Relaxed structures from a DFT study of an O vacancy near the interface of SiO2 on Si(001) (model 2)

They can include metastable forms and reference structures, such as a clean host or a free molecule. Learned potentials proposed many of the starting structures, and made any amorphous part.

A periodic cell (H12O167Si334, charge +2), relaxed in HSE06:
513
Lattice="12.1738 12.1738 0 -12.1738 12.1738 0 0.0833 -0.0539 29.9199" pbc="T T T"
H -0.066 8.152 0.069
H -0.103 20.316 0.074
Si -3.114 6.944 0.236
Si -3.128 19.133 0.307
Si 4.115 5.26 0.645
Si -5.117 10.738 0.55
Si 7.05 10.757 0.559
O -4.33 7.922 0.692
Si 4.104 17.421 0.683
O 7.813 7.91 0.759
Si -11.23 12.584 0.834
Si 0.949 12.583 0.845
O -3.569 5.569 0.952
O -3.569 17.728 0.97
Si -2.119 3.012 1.119
O 3.912 6.801 1.079
Si -1.019 7.747 1.115
H -8.622 13.402 1.121
O 3.848 18.962 1.089
Si 0.013 4.099 1.235
O -10.124 11.43 1.17
O 2.055 11.427 1.175
H 3.534 13.399 1.163
Si -7.237 13.927 1.237
Si 4.919 13.932 1.247
Si -2.087 15.187 1.162
Si -1.027 19.93 1.152
Si -1.245 11.638 1.292
Si 10.924 11.647 1.286
Si 0.037 16.29 1.26
O 2.989 9.093 1.903
O 2.977 21.27 1.91
Si -4.856 8.838 1.962
Si 7.301 8.868 1.998
Si -6.009 12.214 2.225
Si 6.16 12.228 2.23
Si 1.134 2.34 2.303
Si -3.44 4.59 2.257
Si 1.14 14.513 2.32
Si -3.431 16.759 2.282
Si 3.55 7.648 2.427
Si -7.417 15.94 2.352
Si 4.741 15.932 2.385
Si 3.534 19.824 2.436
Si -0.125 6.065 2.486
Si -1.175 9.645 2.489
Si -9.659 10.563 2.473
Si 2.522 10.556 2.474
Si -2.24 13.31 2.519
Si 9.926 13.323 2.502
Si -0.121 18.248 2.512
Si -1.179 21.839 2.501
Si -6.59 8.001 3.519
Si 5.581 8.011 3.54
Si -3.141 9.184 3.637
Si -7.813 11.492 3.621
Si 4.362 11.491 3.625
Si -5.437 16.441 3.555
Si 6.737 16.443 3.551
Si 2.97 3.01 3.666
Si 1.798 6.67 3.709
Si 9.032 9.202 3.654
Si -4.239 12.826 3.656
Si 7.936 12.834 3.655
Si 2.963 15.175 3.694
Si 1.795 18.854 3.736
Si -1.903 5.455 3.841
Si 0.642 10.213 3.844
Si -0.521 1.814 3.885
Si -0.515 13.982 3.9
Si -1.899 17.635 3.861
Si 0.64 22.399 3.852
Si -6.051 6.121 4.903
Si 6.127 6.123 4.908
Si 2.392 4.829 5.049
Si -7.242 9.71 5.027
Si 4.931 9.717 5.04
Si -3.687 10.984 5.033
Si 8.489 11 5.044
Si -8.496 13.339 4.969
Si 3.679 13.33 4.982
Si -4.873 14.642 5.003
Si 7.305 14.648 5.002
Si -2.543 7.345 5.056
Si 0.05 12.095 5.143
Si 2.387 17.004 5.064
Si -2.541 19.53 5.067
Si 0.044 24.282 5.141
Si -1.206 3.649 5.169
Si 1.221 8.417 5.177
Si -1.205 15.82 5.179
Si 1.215 20.604 5.191
Si 4.286 5.47 6.31
Si 4.286 17.645 6.313
Si -4.329 6.691 6.41
Si -0.679 7.874 6.435
Si -9.076 9.093 6.415
Si 3.097 9.086 6.412
Si -5.478 10.347 6.414
Si 6.7 10.356 6.42
Si -1.842 11.527 6.409
Si 10.334 11.54 6.419
Si -10.28 12.738 6.417
Si 1.896 12.726 6.423
Si -6.695 13.992 6.356
Si 5.484 13.993 6.355
Si -3.07 15.196 6.435
Si 9.107 15.199 6.434
Si -4.325 18.872 6.415
Si 0.617 4.261 6.486
Si 0.614 16.437 6.499
Si -0.681 20.061 6.451
Si 3.672 7.259 7.744
Si -6.095 12.171 7.741
Si 6.088 12.179 7.746
Si -7.304 15.821 7.716
Si 4.872 15.82 7.714
Si 3.668 19.436 7.745
Si 1.241 2.389 7.772
Si -3.687 4.86 7.768
Si -0.042 6.074 7.814
Si -4.912 8.512 7.77
Si 7.272 8.524 7.774
Si -1.246 9.712 7.78
Si -9.705 10.918 7.776
Si 2.476 10.908 7.777
Si -2.448 13.351 7.763
Si 9.729 13.362 7.773
Si 1.244 14.558 7.771
Si -3.684 17.037 7.766
Si -0.041 18.256 7.823
Si -1.247 21.901 7.794
Si -0.599 1.769 9.122
Si 3.056 3.026 9.114
Si 1.823 6.699 9.11
Si -6.726 7.897 9.134
Si 5.456 7.906 9.126
Si -3.078 9.093 9.116
Si 9.095 9.118 9.132
Si 0.613 10.313 9.106
Si -7.898 11.557 9.123
Si 4.285 11.558 9.119
Si -4.268 12.737 9.107
Si 7.91 12.747 9.119
Si -0.599 13.935 9.109
Si 3.059 15.198 9.111
Si -5.499 16.411 9.12
Si 6.672 16.403 9.124
Si 1.822 18.884 9.12
Si 0.608 22.506 9.121
Si -1.866 5.441 9.15
Si -1.868 17.626 9.153
Si 2.421 4.861 10.446
Si -1.243 15.755 10.447
Si 2.429 17.037 10.442
Si -1.249 3.583 10.464
Si 6.082 6.086 10.464
Si -2.464 7.292 10.482
Si 1.215 8.514 10.492
Si -7.334 9.734 10.486
Si 4.866 9.743 10.481
Si -3.672 10.914 10.474
Si 8.509 10.939 10.502
Si 0.008 12.112 10.492
Si 12.17 12.127 10.52
Si -8.532 13.361 10.487
Si 3.66 13.365 10.483
Si -4.906 14.544 10.453
Si 7.27 14.547 10.469
Si 6.072 18.245 10.47
Si -2.46 19.484 10.484
Si 1.211 20.703 10.504
Si 0.584 4.234 11.779
Si 4.252 5.473 11.797
Si -4.286 6.69 11.831
Si -0.638 7.907 11.833
Si 3.041 9.159 11.839
Si -5.502 10.331 11.826
Si 6.673 10.365 11.848
Si -1.824 11.456 11.834
Si 1.849 12.71 11.85
Si -3.074 15.114 11.789
Si 9.097 15.113 11.814
Si 0.584 16.418 11.762
Si 4.247 17.633 11.816
Si -4.284 18.903 11.832
Si -0.647 20.114 11.845
Si -9.153 9.166 11.875
Si 10.338 11.501 11.887
Si -10.336 12.726 11.876
Si 5.465 13.948 11.869
Si -6.713 13.95 11.851
Si -3.693 16.986 13.047
Si 1.223 2.429 13.13
Si -3.698 4.797 13.085
Si -0.07 6.047 13.122
Si 3.67 7.317 13.128
Si 1.254 14.606 13.087
Si -7.31 15.817 13.147
Si -0.064 18.238 13.103
Si 3.648 19.477 13.144
Si -4.87 8.545 13.187
Si 7.329 8.59 13.209
Si -6.193 12.094 13.229
Si -2.485 13.261 13.155
Si 9.674 13.303 13.233
Si 4.876 15.81 13.172
Si -1.207 9.684 13.293
Si -9.774 10.927 13.347
Si 2.435 10.91 13.31
Si 6.005 12.118 13.277
Si -1.215 21.887 13.325
Si -0.596 1.788 14.448
Si 1.787 6.712 14.363
Si -0.57 13.885 14.36
Si -1.937 17.618 14.411
Si 1.76 18.888 14.392
Si 3.052 3.035 14.486
Si -1.922 5.389 14.451
Si -6.695 7.915 14.505
Si 5.497 7.945 14.496
Si -4.32 12.607 14.539
Si 3.054 15.18 14.492
Si 6.713 16.422 14.521
Si -5.463 16.454 14.466
Si -3.067 9.079 14.631
Si 7.822 12.696 14.63
Si 9.103 9.163 14.694
Si 0.621 10.28 14.705
Si -7.939 11.48 14.748
Si 4.23 11.475 14.754
Si 0.574 22.506 14.775
Si -1.159 15.771 15.635
Si 2.516 4.969 15.693
Si -4.886 14.579 15.739
Si 2.506 17.115 15.686
Si -1.22 3.585 15.783
Si -5.858 6.167 15.82
Si -2.805 7.064 15.844
Si -5.841 18.364 15.795
Si -2.808 19.283 15.85
Si 0.037 12.25 15.923
Si -8.552 13.45 15.94
Si 7.331 14.627 15.889
Si -0.05 0.14 16.01
Si 1.144 8.312 15.957
Si 3.6 13.427 15.968
Si 1.113 20.501 15.986
Si -7.369 9.526 16.089
Si 4.842 9.543 16.111
Si -3.744 10.853 16.07
Si 8.453 10.97 16.163
O -4.339 6.627 16.421
O -4.327 18.798 16.418
Si -2.752 14.413 16.578
Si 0.575 16.612 16.943
Si 0.577 4.501 16.966
Si 4.217 6.014 17.013
Si 4.165 18.147 17.049
Si -0.732 7.292 17.104
Si -2.024 12.197 17.06
Si -0.745 19.431 17.123
Si 10.069 12.449 17.225
Si -6.663 14.141 17.18
Si 5.471 14.147 17.218
Si 9.316 14.771 17.178
Si 3.194 8.199 17.271
Si -10.416 13.106 17.34
Si 3.169 20.35 17.284
Si 1.724 13.092 17.381
Si -5.476 9.886 17.502
O -0.149 17.962 17.519
O -0.091 5.872 17.607
Si 6.715 9.94 17.562
O -6.84 15.484 18.079
H 2.083 11.941 18.244
H -10.024 11.987 18.231
O -6.149 12.985 18.182
O 6.02 13 18.217
O 5.041 15.396 18.162
Si 1.457 3.027 18.517
O -0.92 8.153 18.463
O -3.043 3.357 18.643
Si 1.236 15.163 18.611
O -0.894 20.113 18.579
Si 4.288 4.393 18.691
Si 4.067 16.533 18.767
O 2.987 8.496 18.879
Si -6.18 11.569 18.941
O 2.989 20.662 18.89
O 2.911 3.604 19.014
Si 5.997 11.609 19.021
O 10.015 10.143 19.096
O 2.635 15.829 19.172
Si -4.958 8.342 19.33
O -2.32 10.195 19.274
Si -1.666 11.666 19.297
O -3.389 7.862 19.417
Si 7.251 8.427 19.424
Si 10.503 11.66 19.368
O -5.951 7.05 19.474
O -3.368 20.088 19.541
O 6.285 7.112 19.632
Si -1.98 8.649 19.551
O -7.65 11.372 19.586
O 4.502 11.412 19.624
Si -1.919 20.813 19.583
O 0.52 2.968 19.832
O -0.131 11.725 19.832
O 0.073 15.098 19.797
O -0.102 23.93 19.815
O 4.9 4.917 20.108
O 4.744 17.09 20.125
O -5.112 11.707 20.168
Si 8.921 15.366 20.243
O 7.044 11.699 20.254
O -2.55 12.485 20.375
Si 2.902 8.334 20.485
H -5.222 9.175 20.528
O 7.919 14.134 20.507
O -4.404 14.249 20.532
Si 2.943 20.495 20.501
H 6.98 9.264 20.613
O 9.636 12.181 20.633
Si 5.322 6.357 20.695
Si 5.344 18.494 20.651
O -9.832 12.219 20.78
O 2.303 12.224 20.81
O -1.835 2.865 20.937
O 1.407 7.926 20.923
Si -8.522 11.273 20.939
Si -4.064 12.662 20.879
O -3.905 4.482 20.976
O 4.012 7.247 21.001
O -1.236 8.608 20.967
Si 3.633 11.288 20.974
Si 8.124 12.618 21.02
O 4.082 19.453 21.009
O 1.452 20.085 20.963
O -1.176 20.869 21.005
Si -11.412 12.128 21.144
Si -0.259 2.762 21.22
O -8.93 9.744 21.182
O 3.226 9.745 21.18
Si 0.729 12.109 21.169
O -3.827 16.937 21.212
Si -0.445 14.904 21.326
Si -3.642 15.346 21.388
O -2.097 14.982 21.516
Si -0.001 7.892 21.722
O 0.198 1.321 21.781
O -0.45 6.351 21.817
O 0.114 13.472 21.796
Si 0.045 20.12 21.757
O -5.869 5.949 21.904
O -0.452 18.587 21.852
O -6.008 18.155 22.079
O -7.608 11.712 22.189
O 4.528 11.719 22.235
O 0.646 23.141 22.228
O 0.112 3.844 22.339
O 0.627 10.954 22.257
H -4.117 12.503 22.34
O 0.087 16.054 22.294
Si 7.361 16.947 22.3
H 7.948 12.487 22.467
Si -4.761 17.277 22.524
O -4.905 15.524 22.745
O 6.621 15.574 22.753
Si -0.161 5.286 22.982
Si -0.148 17.491 22.977
O 0.095 8.627 23.17
O 0.158 20.843 23.211
O -6.935 13.746 23.537
O -3.908 5.233 23.567
Si 0.068 10.2 23.556
Si 0.101 22.431 23.554
O 1.162 5.8 23.729
Si -7.466 12.204 23.708
O 4.995 13.746 23.748
O 1.177 17.937 23.742
O -1.425 10.78 23.8
O 10.772 10.793 23.818
Si 4.624 12.184 23.774
O -3.944 17.66 23.838
O -1.352 5.323 24.05
Si -5.831 14.775 24.032
O -1.358 17.515 24.036
Si 6.136 14.817 24.1
O 3.185 11.918 24.455
O -8.892 12.065 24.454
Si -2.749 4.811 24.627
O -6.371 11.407 24.558
O 5.755 11.395 24.596
O -6.532 16.072 24.636
O -2.624 3.201 24.751
O 1.015 10.484 24.837
O -3.905 10.712 24.806
O 8.251 10.66 24.787
O 7.348 14.036 24.849
O -2.67 15.449 24.77
Si -2.696 17.073 24.761
O 1.081 22.783 24.797
O 3.285 5.179 24.926
O 5.603 6.442 24.888
O -5.76 8.891 24.943
O -4.761 14.016 24.945
O 5.647 18.54 24.946
O 6.376 8.904 24.997
Si 9.769 11.126 25.043
O 3.267 17.414 25.034
Si -2.38 11.138 25.052
O 5.499 15.928 25.069
Si 1.708 5.407 25.18
O 9.691 12.739 25.242
O -2.407 12.769 25.232
Si 1.684 17.568 25.219
Si 4.812 5.113 25.338
Si -5.387 10.407 25.347
Si 6.771 10.424 25.365
Si 2.414 10.973 25.504
Si -9.698 11.089 25.471
Si -3.233 14.125 25.523
Si 8.85 14.107 25.462
Si 4.78 17.29 25.5
O 1.017 3.998 25.616
O 1.02 16.136 25.629
Si -6.092 7.618 25.869
Si 6.062 7.62 25.897
O 3.327 9.701 25.907
O -8.791 9.808 25.858
O -2.988 5.485 26.079
O 1.39 6.624 26.202
O -1.802 10.221 26.239
O -2.839 17.688 26.232
O 1.277 18.78 26.212
O -1.827 22.377 26.233
O -9.216 14.715 26.527
O 2.92 14.616 26.669
O -4.796 19.372 26.728
O 0.485 1.578 26.837
Si 1.406 2.931 26.776
O -4.797 7.257 26.759
Si 1.389 15.091 26.823
O 4.882 5.028 26.936
O -7.316 7.943 26.865
O 4.865 7.886 26.943
O -9.975 11.828 26.875
O 2.152 11.753 26.887
O 0.466 13.735 26.862
O -5.49 10.563 26.967
O 6.695 10.59 26.989
O 8.786 14.408 27.043
O -3.279 14.43 27.088
O 4.774 17.351 27.113
Si -8.418 9.041 27.246
H -8.569 14.697 27.236
Si -3.894 6.036 27.302
Si 3.754 8.993 27.308
H 3.64 14.875 27.25
Si -3.869 18.224 27.37
O -0.113 8.507 27.48
O -0.14 20.683 27.504
Si 1.13 7.431 27.589
Si -1.001 9.877 27.592
Si 1.114 19.622 27.588
Si -1.015 22.063 27.583
Si -11.239 12.423 27.682
Si 0.931 12.407 27.704
O -4.802 16.966 27.804
O 7.32 16.994 27.793
O -0.111 23.383 27.843
O -0.129 11.206 27.897
O 2.441 20.515 27.861
O 2.455 8.295 27.962
O -6.677 15.055 28.078
O 5.431 15.107 28.112
Si -6.354 16.645 28.109
O 1.173 3.694 28.16
O 1.102 15.909 28.168
Si 5.784 16.695 28.173
O -7.722 10.05 28.315
O 4.46 10.042 28.326
O -6.64 12.458 28.29
O 5.489 12.475 28.295
Si -6.31 10.86 28.365
Si 5.854 10.886 28.374
O -3.019 6.596 28.547
O -2.842 12.323 28.529
O 9.306 12.342 28.529
Si -3.235 13.888 28.6
Si 8.88 13.903 28.558
O -3.049 18.832 28.613
O 0.911 6.278 28.718
O -2.135 9.783 28.767
O 0.972 18.495 28.758
O -2.136 21.987 28.77
Si -6.266 13.828 29.069
Si 5.859 13.855 29.063
O -10.881 12.914 29.184
O 1.3 12.916 29.198
Si 1.296 4.797 29.311
O -4.674 13.973 29.315
O 7.453 13.985 29.302
Si 1.313 16.992 29.326
O -2.311 2.662 29.431
O -2.259 14.817 29.474
O -6.74 17.324 29.507
Si -2.746 11.079 29.607
Si 9.415 11.105 29.605
O 5.483 17.316 29.623
O 2.854 4.752 29.791
O 2.881 16.886 29.771
